Relaxed point defects in MgCa3S4 (Cmmm)

Each is one defect in a periodic cell, named by the atoms that it adds and removes. Nearby atoms may have rearranged, and its site needn't be the most stable one. Unless it was free, the lattice is the bulk crystal's, which may come from another functional.

La in place of one Ca atom (Ca17LaMg6S24, charge -1, atomic moments summing to 0.7 μB), relaxed in r2SCAN:
48
Lattice="-5.5852 3.9459 -7.8928 5.5852 3.9459 -7.8928 0 -7.8917 -7.8928" pbc="T T T"
S -0.001 1.871 -21.701
Mg 0.001 0.034 -19.763
Ca -2.798 -1.977 -17.775
Ca 2.795 -1.973 -17.773
S -0.001 -1.789 -17.793
S 0 1.88 -17.759
S -2.965 -3.941 -15.789
S -2.715 0.003 -15.796
S 2.716 0.005 -15.796
Mg -0.003 0.053 -15.783
Ca 0 3.963 -15.791
Ca -2.77 -1.983 -13.822
Ca 2.769 -1.981 -13.825
S -0.001 -1.764 -13.768
S -0.001 1.889 -13.825
Ca -2.791 1.969 -13.814
Ca 2.79 1.969 -13.815
S 0.001 6.023 -13.802
Ca 0.001 -3.936 -11.887
S -2.868 3.943 -11.851
S -2.867 -3.941 -11.841
S 2.868 -3.94 -11.84
S -2.734 0.002 -11.844
Mg 0 -0.001 -11.845
S 2.735 0.002 -11.845
Ca -0.001 3.939 -11.802
S 2.868 3.943 -11.85
S -0.002 -6.02 -9.886
Ca -2.79 -1.967 -9.877
Ca 2.79 -1.966 -9.877
S 0.001 -1.887 -9.863
S 0 1.764 -9.924
Ca -2.769 1.986 -9.865
Ca 2.769 1.986 -9.866
Ca 0 -3.96 -7.897
S -2.714 -0.002 -7.895
Mg -0.001 -0.047 -7.906
S 2.716 -0.001 -7.894
La -0.003 3.943 -7.899
S 2.964 3.945 -7.9
S 0 -1.876 -5.93
S 0 1.789 -5.895
Ca -2.796 1.976 -5.917
Ca 2.797 1.98 -5.916
Ca 0 -3.945 -3.953
Mg -0.002 -0.032 -3.924
S 0.001 -1.871 -1.989
Mg -0.001 0 -0.005

La in place of one Ca atom (Ca17LaMg6S24, atomic moments summing to 0.3 μB), relaxed in r2SCAN:
48
Lattice="-5.5852 3.9459 -7.8928 5.5852 3.9459 -7.8928 0 -7.8917 -7.8928" pbc="T T T"
S -0.003 1.865 -21.717
Mg 0.002 0.03 -19.763
Ca -2.807 -1.957 -17.783
Ca 2.802 -1.955 -17.783
S -0.002 -1.821 -17.799
S -0.003 1.873 -17.77
S -2.709 0 -15.793
S 2.713 0.003 -15.794
Mg -0.001 0.065 -15.799
Ca 0.004 3.943 -15.789
Ca -2.807 -1.955 -13.805
Ca 2.8 -1.955 -13.808
S -0.003 -1.823 -13.794
S -0.004 1.869 -13.823
Ca -2.794 1.974 -13.82
Ca 2.789 1.975 -13.82
S -0.003 6.037 -13.828
S -2.864 -3.937 -11.851
Ca 0.002 -3.941 -11.845
S 2.868 -3.938 -11.849
S -2.712 0.002 -11.847
Mg 0.002 0 -11.844
S 2.718 0.002 -11.844
S -2.863 3.941 -11.841
Ca 0.004 3.943 -11.845
S 2.87 3.939 -11.838
S -0.003 -6.034 -9.862
Ca -2.794 -1.97 -9.871
Ca 2.789 -1.971 -9.87
S -0.002 -1.869 -9.866
S -0.004 1.826 -9.895
Ca -2.806 1.957 -9.884
Ca 2.801 1.958 -9.884
Ca 0.001 -3.941 -7.9
Mg 0.001 -0.061 -7.891
S -2.708 0.002 -7.897
S 2.714 0.003 -7.896
S -2.881 3.947 -7.896
La 0.004 3.947 -7.898
S 2.888 3.945 -7.899
S -0.001 -1.87 -5.919
S -0.004 1.823 -5.892
Ca -2.807 1.955 -5.905
Ca 2.801 1.96 -5.906
Ca 0.003 -3.945 -3.952
Mg 0.001 -0.028 -3.926
S -0.002 -1.864 -1.973
Mg 0.002 0.001 -0.006

La in place of one Ca atom (Ca35LaMg12S48, charge +1), relaxed in r2SCAN:
96
Lattice="11.1704 -7.8917 0 -11.1704 -7.8917 0 0 -7.8917 -11.8393" pbc="T T T"
Mg 5.585 -11.907 -11.838
S -0.007 -21.816 -9.87
S 5.585 -17.872 -9.865
Ca 2.794 -17.756 -9.865
S 0.006 -17.642 -9.87
S 0.006 -13.924 -9.87
Ca 2.794 -13.81 -9.865
Ca 8.376 -13.81 -9.864
S 5.585 -13.694 -9.865
Ca -2.795 -9.864 -9.865
S -0.007 -9.75 -9.87
S -5.585 -17.864 -9.847
Ca -2.763 -17.774 -9.842
Ca -8.408 -13.791 -9.842
Ca -2.763 -13.791 -9.842
S -5.586 -13.703 -9.846
Ca 2.762 -9.883 -9.842
Ca 0.001 -19.729 -7.888
S -2.722 -15.783 -7.897
Mg 0.009 -15.783 -7.886
S 2.723 -15.783 -7.895
Ca 5.585 -15.783 -7.899
Mg 5.585 -11.863 -7.863
S -8.298 -11.835 -7.888
Mg -5.585 -11.811 -7.863
S -2.872 -11.835 -7.888
Ca 0 -11.837 -7.888
S 2.872 -11.839 -7.888
S 8.299 -11.839 -7.888
S -2.723 -7.891 -7.895
Mg -0.009 -7.891 -7.886
S 2.722 -7.891 -7.897
Ca -5.585 -15.783 -7.837
Ca -2.789 -17.752 -5.917
Ca 2.788 -17.752 -5.922
S 0 -17.645 -5.92
S -0.001 -13.921 -5.919
Ca -2.789 -13.813 -5.917
Ca 2.788 -13.814 -5.922
S -5.586 -13.697 -5.918
S 5.585 -13.697 -5.921
S -5.586 -9.977 -5.921
S 5.585 -9.977 -5.918
Ca -2.789 -9.861 -5.922
Ca 2.788 -9.86 -5.918
S -0.001 -9.753 -5.92
S 0 -6.029 -5.919
Ca -2.789 -5.922 -5.922
Ca 2.788 -5.922 -5.918
Mg -0.009 -15.783 -3.953
Mg -5.585 -11.863 -3.976
S -8.298 -11.839 -3.952
S -2.872 -11.839 -3.951
Ca 0 -11.837 -3.952
S 2.872 -11.835 -3.951
Mg 5.585 -11.811 -3.977
S 8.299 -11.835 -3.951
Ca -5.585 -7.891 -4.002
Mg 0.009 -7.891 -3.953
Ca 0.001 -3.945 -3.951
S -2.723 -15.782 -3.944
S 2.722 -15.783 -3.942
S -2.722 -7.892 -3.942
S 2.723 -7.891 -3.944
Ca 5.585 -7.891 -3.94
S -0.007 -13.924 -1.969
Ca -2.795 -13.809 -1.975
Ca 2.762 -13.791 -1.997
S -5.585 -9.971 -1.993
S 5.585 -9.98 -1.974
Ca -8.408 -9.884 -1.997
Ca -2.763 -9.883 -1.997
Ca 2.794 -9.864 -1.975
Ca 8.376 -9.864 -1.975
S 0.006 -9.75 -1.97
S 0.006 -6.032 -1.969
Ca -2.763 -5.9 -1.997
Ca 2.794 -5.917 -1.974
S -5.585 -5.811 -1.993
S 5.585 -5.802 -1.974
S -0.007 -1.858 -1.969
S -2.879 -11.83 0
Ca 0 -11.837 0
S 2.88 -11.844 0
Mg 5.585 -11.765 -0.001
S -8.459 -7.891 0
La -5.584 -7.891 0
S -2.71 -7.891 0
Mg 0.054 -7.891 0
S 2.732 -7.891 0
Ca 5.585 -7.891 0
S 8.438 -7.891 0
Mg 11.117 -7.891 0
S -2.879 -3.953 0
Ca 0 -3.945 0
S 2.88 -3.938 0

One interstitial S atom (Ca18Mg6S25, charge -2), relaxed in r2SCAN:
49
Lattice="-5.5852 3.9459 -7.8928 5.5852 3.9459 -7.8928 0 -7.8917 -7.8928" pbc="T T T"
S 0.011 1.904 -21.702
Mg 0.021 0.082 -19.79
S 0.069 1.888 -17.762
Ca -2.772 -1.97 -17.731
Ca 2.828 -1.995 -17.728
S 0.016 -1.854 -17.673
Mg -0.085 0.052 -16.013
S 3.018 -0.005 -15.937
Ca 0.008 4.185 -15.917
S -2.666 0.007 -15.763
Mg -5.567 -3.887 -15.741
S -0.187 2.738 -13.867
S -0.175 -2.725 -13.775
Ca -2.732 -2.06 -13.813
Ca 2.586 -1.908 -13.804
S 0.721 0.012 -13.804
Ca 2.593 1.91 -13.823
Ca -2.729 2.055 -13.818
S 0.031 6.226 -13.823
Ca -5.497 0.005 -11.877
S -2.667 -0.015 -11.863
S -2.917 -3.992 -11.803
S 2.91 -3.958 -11.816
S -2.889 3.987 -11.792
S 2.886 3.963 -11.849
Ca 0.011 4.162 -11.791
Ca 0.01 -4.185 -11.721
S 3.029 -0.002 -11.69
Mg -0.098 -0.061 -11.607
S 0.017 1.851 -9.963
Ca -2.731 -1.996 -9.869
Ca 2.857 -1.959 -9.868
S 0.067 -1.892 -9.865
Ca -2.769 1.973 -9.904
Ca 2.826 1.99 -9.901
S 0.04 -6.107 -9.785
Ca 0.016 3.723 -7.954
Ca 0.084 -3.958 -7.863
S -2.676 0.01 -7.929
S 2.658 0.04 -7.938
S -2.884 3.906 -7.947
S 2.889 3.925 -7.888
Mg 0.018 -0.081 -7.835
S 0.01 -1.902 -5.932
S 0.029 1.668 -5.912
Ca -2.757 1.978 -5.933
Ca 2.833 1.963 -5.918
Mg 0.016 -0.06 -3.999
S 0.042 -1.785 -2.064

One interstitial S atom (Ca18Mg6S25, charge -1, atomic moments summing to 0.6 μB), relaxed in r2SCAN:
49
Lattice="-5.5852 3.9459 -7.8928 5.5852 3.9459 -7.8928 0 -7.8917 -7.8928" pbc="T T T"
S 0.022 1.898 -21.705
Mg 0.024 0.068 -19.824
S 0.044 1.897 -17.787
Ca -2.771 -1.993 -17.748
Ca 2.833 -2.002 -17.745
S 0.024 -1.86 -17.708
Mg -0.118 0.043 -16.131
S 2.935 -0.012 -15.895
Ca 0.025 4.153 -15.906
S -2.69 -0.001 -15.804
Mg -5.564 -3.896 -15.748
S -0.053 2.601 -13.864
S -0.044 -2.582 -13.769
Ca -2.699 -2.017 -13.807
Ca 2.648 -1.896 -13.807
S 0.395 0.025 -13.812
Ca 2.643 1.892 -13.824
Ca -2.698 2.01 -13.824
S 0.031 6.166 -13.834
Ca -5.521 0.014 -11.875
S 2.9 3.946 -11.851
S -2.882 -3.98 -11.82
S 2.922 -3.951 -11.819
S -2.69 -0.006 -11.826
S -2.856 3.968 -11.828
Ca 0.028 4.129 -11.79
Ca 0.026 -4.152 -11.735
S 2.938 0.004 -11.737
Mg -0.123 -0.055 -11.496
Ca -2.756 -1.995 -9.865
Ca 2.831 -1.956 -9.872
S 0.024 1.859 -9.924
Ca -2.77 1.989 -9.883
Ca 2.831 1.996 -9.887
S 0.039 -6.094 -9.801
S 0.044 -1.905 -9.842
Ca 0.063 -3.964 -7.864
S -2.665 0.001 -7.92
S 2.699 0.03 -7.92
Ca 0.032 3.765 -7.943
S -2.854 3.92 -7.909
S 2.902 3.939 -7.888
Mg 0.024 -0.071 -7.806
S 0.022 -1.899 -5.926
S 0.03 1.725 -5.906
Ca -2.761 1.958 -5.926
Ca 2.827 1.982 -5.92
Mg 0.021 -0.051 -3.993
S 0.04 -1.797 -2.049

One interstitial Ca atom (Ca19Mg6S24, charge +2), loosely relaxed in r2SCAN:
49
Lattice="-5.5852 3.9459 -7.8928 5.5852 3.9459 -7.8928 0 -7.8917 -7.8928" pbc="T T T"
Mg -0.071 0.122 -19.69
Ca -2.857 -1.867 -17.812
S -0.082 -1.803 -17.782
S -0.077 1.877 -17.794
Ca 2.683 -1.825 -17.745
Ca -0.073 -3.872 -15.798
S 2.663 -3.83 -15.789
Ca 5.33 -3.526 -15.817
Mg -0.076 -0.022 -15.795
S -2.792 0.063 -15.809
S 2.641 0.124 -15.774
Ca -0.266 3.59 -15.754
Ca -2.868 -1.891 -13.831
S -0.086 -1.783 -13.847
Ca 2.69 -1.835 -13.794
Ca -2.894 2.008 -13.821
Ca 2.726 2.049 -13.768
S 0.017 6.03 -13.811
S 5.506 -1.859 -13.722
S -0.077 1.864 -13.726
S 2.842 -3.859 -11.883
Ca -0.028 -3.758 -11.874
S -2.785 0.03 -11.876
S -2.893 4.05 -11.89
S -2.941 -3.813 -11.822
Mg -0.022 0.042 -11.842
S 2.666 0.09 -11.813
Ca 5.518 0.101 -11.817
Ca 0.007 4.002 -11.817
S 2.875 3.992 -11.756
Ca -2.622 2.031 -10.145
S -0.074 -5.788 -10.012
Ca -2.866 -1.875 -9.859
Ca 2.7 -1.921 -9.901
S -0.081 -1.726 -9.857
S 0.016 1.929 -9.855
Ca 2.765 2.027 -9.829
Ca -0.076 -3.766 -7.901
S 2.64 0.048 -7.886
Mg 0.042 0.09 -7.887
S -2.878 0.155 -7.868
Mg -4.286 2.035 -7.883
S -2.898 3.951 -7.914
S -0.078 -1.734 -5.913
S 0.024 1.955 -5.933
Ca 2.774 2.066 -5.945
Ca -2.614 2.035 -5.626
Mg 0.015 0.139 -4.012
S 0.013 -1.84 -1.951

S in place of one Ca atom (Ca17Mg6S25, charge +2), loosely relaxed in r2SCAN:
48
Lattice="-5.5852 3.9459 -7.8928 5.5852 3.9459 -7.8928 0 -7.8917 -7.8928" pbc="T T T"
S 0.014 1.823 -21.75
Mg -0.005 0.014 -19.717
Ca -2.758 -1.909 -17.804
S -0.014 -1.8 -17.849
S -0.017 1.873 -17.757
Ca 2.747 -1.963 -17.742
S 0.001 5.965 -17.642
Mg -0.009 -0.105 -15.861
Mg 5.23 -3.929 -15.755
S -2.738 -0.006 -15.783
S 2.716 0.015 -15.78
Ca -0.017 3.863 -15.743
S -0.017 -1.906 -13.881
S 0.003 6.064 -13.877
Ca 2.75 -1.976 -13.844
Ca -2.768 -1.944 -13.798
Ca -2.801 1.977 -13.806
Ca 2.768 1.971 -13.795
S -0.018 1.889 -13.699
Mg -0.002 -0.202 -12.117
S -2.838 -3.946 -11.867
S 2.822 -3.925 -11.867
Ca -0.01 -3.872 -11.831
Ca 5.554 -0.057 -11.844
S -2.689 0.005 -11.831
S 2.645 0.018 -11.816
S -2.955 3.966 -11.834
S 2.924 3.953 -11.825
Ca -0.021 4.061 -11.845
S 0.017 -6.092 -9.856
Ca -2.818 -1.984 -9.861
Ca 2.782 -1.97 -9.861
S -0.018 -1.811 -9.886
Ca -2.849 1.919 -9.903
Ca 2.804 1.978 -9.836
S -0.049 2.188 -9.543
Ca -0.009 -3.965 -7.895
Mg -0.022 -0.228 -7.871
S -2.685 0.016 -7.881
S 2.642 0.007 -7.877
S -0.258 3.517 -7.908
S -2.359 3.886 -7.913
S 2.78 3.934 -7.904
S -0.043 2.178 -6.297
S -0.015 -1.829 -5.852
Ca -2.855 1.938 -5.875
Ca 2.817 2.006 -5.94
Mg -0.012 -0.229 -3.66

S in place of one Ca atom (Ca17Mg6S25, charge -2), relaxed in r2SCAN:
48
Lattice="-5.5852 3.9459 -7.8928 5.5852 3.9459 -7.8928 0 -7.8917 -7.8928" pbc="T T T"
S -0.001 1.841 -21.69
Mg 0.003 -0.059 -19.829
S -0.002 -1.737 -17.904
Ca -2.755 -2.053 -17.76
Ca 2.751 -2.053 -17.758
S -0.003 1.921 -17.796
Mg -0.01 0.069 -16.115
S -2.755 -0.013 -15.866
S 2.763 -0.013 -15.864
Ca 0.002 3.978 -15.809
Mg 0.001 7.86 -15.793
S -0.004 -3.13 -14.305
Ca -2.664 -2.069 -13.904
Ca 2.662 -2.068 -13.905
S 0 -1.065 -13.926
Ca -2.781 1.932 -13.848
Ca 2.778 1.933 -13.847
S -0.001 1.989 -13.824
S -0.001 5.952 -13.81
S -2.856 -3.978 -11.857
S 2.858 -3.977 -11.857
S -2.742 -0.026 -11.87
S 2.744 -0.026 -11.871
S -2.84 3.902 -11.869
S 2.845 3.903 -11.87
Ca 0.001 -4.141 -11.821
Ca 0.002 3.948 -11.766
Mg 0.002 0.094 -11.673
S -0.001 -6.076 -9.884
Ca -2.779 -1.99 -9.925
Ca 2.774 -1.988 -9.926
S -0.002 -1.935 -9.944
S -0.002 1.785 -9.882
Ca -2.773 1.967 -9.87
Ca 2.769 1.969 -9.87
Ca 0.001 -4.021 -7.92
S -2.713 -0.04 -7.926
Mg 0.001 0.036 -7.884
S 2.718 -0.038 -7.926
S -3.108 3.889 -7.94
S 3.111 3.889 -7.94
S -0.002 -1.96 -5.987
Ca -2.742 1.977 -5.977
Ca 2.74 1.979 -5.977
S 0 1.602 -5.826
Ca 0.002 -3.982 -4.014
Mg 0 -0.076 -3.946
S -0.001 -1.951 -2.082

S in place of one Ca atom (Ca17Mg6S25, charge -4), relaxed in r2SCAN:
48
Lattice="-5.5852 3.9459 -7.8928 5.5852 3.9459 -7.8928 0 -7.8917 -7.8928" pbc="T T T"
S -0.019 1.976 -21.605
Mg 0.01 0.065 -19.982
S 0.101 -1.258 -18.023
Ca 2.709 -1.976 -17.713
S 0.031 2.1 -17.68
Ca -2.513 -2.164 -17.563
S -2.682 0.007 -15.773
Mg 0.039 0.036 -15.822
S 2.767 0.027 -15.764
S 2.967 -3.954 -15.749
Ca 0.031 4.035 -15.728
S -3.492 -3.952 -15.625
Ca -2.718 -2.019 -13.862
S 0.029 1.89 -13.858
Ca 2.771 -1.991 -13.817
S 0.04 -1.786 -13.775
Ca -2.754 1.963 -13.767
Ca 2.808 1.987 -13.773
S -0.045 5.892 -13.672
Mg 0.006 -0.117 -12.012
Ca 0.042 -3.996 -11.931
S -2.751 -3.907 -11.865
S 2.843 -0.014 -11.859
S 2.843 -3.943 -11.835
S -2.736 -0.009 -11.842
Ca -5.535 0.061 -11.803
S -2.89 3.916 -11.829
S 2.823 3.946 -11.793
Ca -0.027 3.961 -11.398
S 0.097 1.303 -10.134
S -0.021 -5.989 -9.893
Ca -2.76 -1.951 -9.874
Ca 2.826 -1.978 -9.873
S 0.032 -2.08 -9.84
Ca 2.705 1.984 -9.816
Ca -2.506 2.167 -9.658
S -0.615 3.964 -8.777
Mg 5.369 3.931 -8.03
Ca 0.04 -4.015 -7.892
S -2.675 0.004 -7.86
Mg 0.03 0.031 -7.891
S 2.739 -0.015 -7.859
S 0.024 -1.908 -5.949
Ca -2.767 2.02 -5.925
Ca 2.755 1.972 -5.882
S 0 1.673 -5.793
Mg 0.038 0.031 -3.875
S -0.023 -1.862 -2.014

S in place of one Ca atom (Ca17Mg6S25, charge +1, atomic moments summing to 0.7 μB), loosely relaxed in r2SCAN:
48
Lattice="-5.5852 3.9459 -7.8928 5.5852 3.9459 -7.8928 0 -7.8917 -7.8928" pbc="T T T"
S -0.005 1.882 -21.679
Mg -0.007 0.006 -19.698
Ca -0.018 3.901 -19.73
Ca -2.792 -1.953 -17.764
Ca 2.77 -1.958 -17.754
S -0.012 -1.795 -17.842
S -0.017 1.87 -17.742
S -0.017 5.905 -17.709
Mg -0.015 -0.167 -15.883
S 3.037 -3.936 -15.802
S -2.73 0.015 -15.783
S 2.7 0.016 -15.783
Mg 5.545 -3.94 -15.716
Ca -0.016 3.871 -15.734
S -0.009 -1.905 -13.899
Ca -2.782 -1.973 -13.838
Ca 2.764 -1.979 -13.847
Ca -2.798 1.98 -13.794
Ca 2.761 1.976 -13.788
S -0.009 6.007 -13.809
S -0.019 1.926 -13.675
Mg -0.011 -0.187 -12.159
S -2.851 -3.925 -11.859
S 2.826 -3.923 -11.863
Ca -0.016 -3.856 -11.844
S -2.664 0.021 -11.817
S 2.631 0.023 -11.811
S -2.967 3.969 -11.845
S 2.927 3.963 -11.831
Ca -0.021 4.059 -11.83
S -0.009 -6.004 -9.964
Ca -2.814 -1.971 -9.865
Ca 2.781 -1.97 -9.865
S -0.016 -1.822 -9.877
Ca -2.869 1.981 -9.847
Ca 2.827 1.992 -9.829
S -0.038 2.114 -9.553
Ca -0.011 -3.981 -7.906
Mg -0.022 -0.256 -7.869
S -2.69 0.005 -7.876
S 2.644 0.012 -7.88
S -0.082 3.387 -7.924
S -3.038 3.94 -7.904
S -0.023 2.127 -6.288
S -0.019 -1.84 -5.877
Ca -2.864 2.003 -5.925
Ca 2.841 2.022 -5.943
Mg -0.021 -0.202 -3.642

S in place of one Ca atom (Ca17Mg6S25, charge -1, atomic moments summing to 0.7 μB), loosely relaxed in r2SCAN:
48
Lattice="-5.5852 3.9459 -7.8928 5.5852 3.9459 -7.8928 0 -7.8917 -7.8928" pbc="T T T"
S 0.001 1.854 -21.69
Mg -0.001 -0.067 -19.824
S 0.001 -1.733 -17.92
Ca -2.75 -2.04 -17.764
Ca 2.751 -2.038 -17.762
S 0 1.932 -17.818
Mg -0.008 0.086 -16.146
S -2.738 -0.014 -15.847
S 2.737 -0.011 -15.847
Ca -0.001 3.962 -15.798
Mg -0.002 7.858 -15.782
S -0.012 -3.187 -14.433
S 0.009 -1.19 -13.992
Ca -2.807 -2.036 -13.877
Ca 2.81 -2.031 -13.877
Ca -2.78 1.948 -13.844
S 0.002 1.923 -13.827
Ca 2.783 1.947 -13.843
S 0.001 5.975 -13.825
S -2.834 -3.968 -11.875
S 2.83 -3.966 -11.876
S -2.719 -0.029 -11.883
S 2.719 -0.029 -11.88
S -2.843 3.9 -11.854
S 2.841 3.9 -11.854
Ca -0.001 -4.16 -11.83
Ca -0.002 3.935 -11.774
Mg 0.001 0.094 -11.665
S 0.001 -1.944 -9.962
S 0 -6.081 -9.853
Ca -2.773 -1.988 -9.923
Ca 2.774 -1.987 -9.921
S 0.001 1.791 -9.878
Ca -2.758 1.969 -9.857
Ca 2.76 1.967 -9.858
Ca -0.002 -3.985 -7.935
S -2.718 -0.041 -7.927
Mg -0.001 0.045 -7.886
S 2.716 -0.041 -7.926
S -3.04 3.911 -7.907
S 3.034 3.91 -7.908
S 0.001 -1.954 -5.977
Ca -2.749 1.95 -5.963
Ca 2.751 1.951 -5.963
S 0.002 1.605 -5.824
Ca -0.002 -3.948 -3.995
Mg -0.001 -0.076 -3.945
S 0.002 -1.92 -2.039

S in place of one Ca atom (Ca17Mg6S25, charge -3, atomic moments summing to 0.7 μB), relaxed in r2SCAN:
48
Lattice="-5.5852 3.9459 -7.8928 5.5852 3.9459 -7.8928 0 -7.8917 -7.8928" pbc="T T T"
S -0.005 1.942 -21.622
Mg -0.022 0.084 -19.927
S 0.028 -1.195 -17.881
Ca 2.615 -2.062 -17.664
S 0.007 2.089 -17.7
Ca -2.555 -2.108 -17.638
Ca 0.009 4.039 -15.764
S -3.219 -3.963 -15.675
S 3.11 -3.965 -15.712
S -2.723 -0.005 -15.748
S 2.741 0.007 -15.747
Mg 0.005 0.059 -15.711
Ca -2.752 -2.005 -13.801
Ca 2.756 -2 -13.809
S 0.006 1.894 -13.837
Ca -2.792 1.955 -13.778
Ca 2.804 1.963 -13.779
S 0.005 -1.779 -13.744
S -0.013 5.947 -13.703
Ca 0.004 -4.005 -11.906
Mg -0.004 -0.153 -11.889
S 2.832 -3.953 -11.829
S -2.815 -3.945 -11.827
S -2.755 0 -11.815
S 2.783 -0.012 -11.827
Ca -5.573 0.06 -11.802
S -2.878 3.923 -11.836
S 2.846 3.926 -11.813
Ca -0.004 3.871 -11.735
S 0.032 1.36 -10.007
S -0.005 -6.014 -9.888
Ca -2.795 -1.978 -9.855
Ca 2.809 -1.988 -9.854
S 0.007 -2.056 -9.838
Ca 2.681 2.02 -9.786
Ca -2.601 2.084 -9.755
S -0.157 4.182 -9.118
Mg 5.543 3.947 -7.976
Ca 0.008 -4.027 -7.903
S -2.713 -0.005 -7.859
Mg 0.007 -0.017 -7.852
S 2.73 -0.019 -7.857
S 0.005 -1.911 -5.95
Ca -2.767 1.988 -5.895
Ca 2.751 1.981 -5.903
S -0.007 1.711 -5.827
Mg 0.016 0.038 -3.9
S 0.005 -1.848 -2.007

S in place of one Mg atom (Ca18Mg5S25, charge +2), loosely relaxed in r2SCAN:
48
Lattice="-5.5852 3.9459 -7.8928 5.5852 3.9459 -7.8928 0 -7.8917 -7.8928" pbc="T T T"
S -0.02 1.868 -21.677
Ca 0.005 3.853 -19.809
Mg -0.007 0.141 -19.668
Ca -2.822 -1.989 -17.767
S 0.007 -1.911 -17.812
Ca 2.799 -1.932 -17.831
S -0.008 1.876 -17.754
Ca -0.147 -3.917 -15.799
S -2.708 -0.019 -15.797
Mg -0.001 -0.039 -15.783
S 2.702 -0.039 -15.796
Ca -0.005 3.779 -15.758
S -0.036 6.213 -14.11
S 0.013 -1.889 -13.852
Ca -2.817 -1.978 -13.831
Ca 2.803 -1.945 -13.78
S -0.007 1.839 -13.762
Ca -2.809 1.935 -13.809
Ca 2.793 1.946 -13.816
S 2.902 -3.968 -11.872
S -2.912 -3.948 -11.877
Ca -0.003 -3.908 -11.857
Mg -0.021 -0.054 -11.833
S -2.747 -0.004 -11.814
S 2.746 -0.013 -11.825
S -2.858 3.909 -11.831
S 2.835 3.932 -11.842
Ca -0.01 3.803 -11.738
S -0.024 -6.017 -9.98
Ca -2.791 -1.993 -9.865
Ca 2.777 -2.004 -9.86
S -0.006 -1.867 -9.861
Ca 2.73 1.895 -9.903
S 0.004 1.847 -9.804
Ca -2.762 1.949 -9.833
S 5.543 2.237 -9.579
Ca -0.002 -3.991 -7.917
Mg -0.005 -0.053 -7.884
S -2.745 -0.023 -7.881
S 2.732 -0.006 -7.883
S 5.354 3.618 -7.909
S -2.86 3.917 -7.9
S 3.215 3.881 -7.905
S 0.004 1.91 -5.976
S -0.009 -1.856 -5.852
Ca 2.733 1.898 -5.869
Ca -2.761 1.969 -5.945
Mg -0.017 0.159 -4.062

S in place of one Mg atom (Ca18Mg5S25, charge -2), loosely relaxed in r2SCAN:
48
Lattice="-5.5852 3.9459 -7.8928 5.5852 3.9459 -7.8928 0 -7.8917 -7.8928" pbc="T T T"
S 0.005 1.748 -20.884
Mg 0.002 -0.355 -19.654
Ca -2.86 -2.055 -17.742
Ca 2.86 -2.054 -17.742
S 0 -1.917 -17.736
S 0.003 1.886 -17.677
S -2.705 0.001 -15.837
Mg 0 -0.011 -15.788
S 2.71 0.002 -15.837
Ca 0.002 4.017 -15.789
Ca -2.93 -2.056 -13.913
Ca 2.934 -2.055 -13.915
S 0.002 -1.832 -13.869
Ca -2.787 1.947 -13.859
Ca 2.792 1.947 -13.861
S 0.002 1.849 -13.839
S 0 5.835 -13.663
Ca 0.002 -3.924 -11.987
S -2.822 -4.025 -11.854
S 2.829 -4.023 -11.854
S -2.711 -0.016 -11.903
Mg 0 -0.036 -11.929
S 2.714 -0.015 -11.905
S -2.873 3.898 -11.874
S 2.878 3.896 -11.873
Ca 0.002 3.844 -11.807
S 0 -5.902 -10.138
Ca -2.825 -1.998 -9.951
Ca 2.831 -1.996 -9.95
S 0.004 -1.827 -9.986
S 0.002 1.778 -9.911
Ca -2.813 1.964 -9.878
Ca 2.817 1.962 -9.877
Ca 0 -3.838 -8.108
S -2.716 -0.042 -7.943
Mg 0.002 0.02 -7.943
S 2.721 -0.042 -7.941
S -2.651 3.86 -7.927
Ca 0.003 3.89 -7.907
S 2.657 3.86 -7.929
S 0 -6.346 -7.183
S 0.003 -1.918 -6.017
S 0 1.774 -5.975
Ca -2.815 1.947 -5.963
Ca 2.816 1.947 -5.964
Ca -0.001 -3.78 -3.893
Mg 0.001 0.019 -3.904
S 0.003 -1.886 -2.037

S in place of one Mg atom (Ca18Mg5S25, charge -4), loosely relaxed in r2SCAN:
48
Lattice="-5.5852 3.9459 -7.8928 5.5852 3.9459 -7.8928 0 -7.8917 -7.8928" pbc="T T T"
S 0.195 1.91 -20.822
Mg 0.043 -0.193 -19.679
Ca -2.868 -2.044 -17.753
S 0.034 -1.869 -17.746
Ca 3.171 -2.148 -17.603
S -0.034 1.908 -17.45
S -2.757 -0.035 -15.799
Mg 0.055 -0.015 -15.783
S 2.668 0.05 -15.806
Ca -0.018 4.054 -15.724
Ca 3.184 -2.123 -13.97
S 0.007 -1.77 -13.902
Ca -2.915 -2.056 -13.842
Ca -2.777 1.914 -13.832
S 0.003 1.88 -13.763
Ca 2.785 1.926 -13.826
S -0.009 5.862 -13.635
Ca 0.053 -3.757 -12.072
S 2.937 -3.963 -11.851
Mg -0.003 0.01 -11.891
S 2.699 -0.04 -11.865
S -2.815 3.855 -11.872
S -2.757 -4.043 -11.801
S -2.659 0.008 -11.84
Ca 0.03 3.905 -11.771
S 2.878 3.875 -11.846
Ca 5.575 0.131 -11.696
S 0.196 -5.849 -10.665
Ca -2.871 -2.016 -9.931
Ca 2.825 -2.013 -9.899
S -0.006 -1.848 -9.919
S -0.024 1.786 -9.923
Ca 2.8 1.934 -9.841
Ca -2.843 1.969 -9.843
Ca -0.016 -4.026 -8.025
Mg -0.025 0.001 -7.964
S -0.501 -6.524 -7.869
S 2.708 -0.068 -7.898
S -2.742 -0.045 -7.914
S 2.442 3.72 -7.884
S -2.754 3.884 -7.896
Ca -0.106 3.926 -7.934
S -0.05 1.748 -6.114
S 0.003 -1.914 -5.965
Ca 2.761 1.938 -5.909
Ca -2.823 1.956 -5.917
Mg 0.007 -0.014 -4.061
S -0.011 -1.884 -1.996
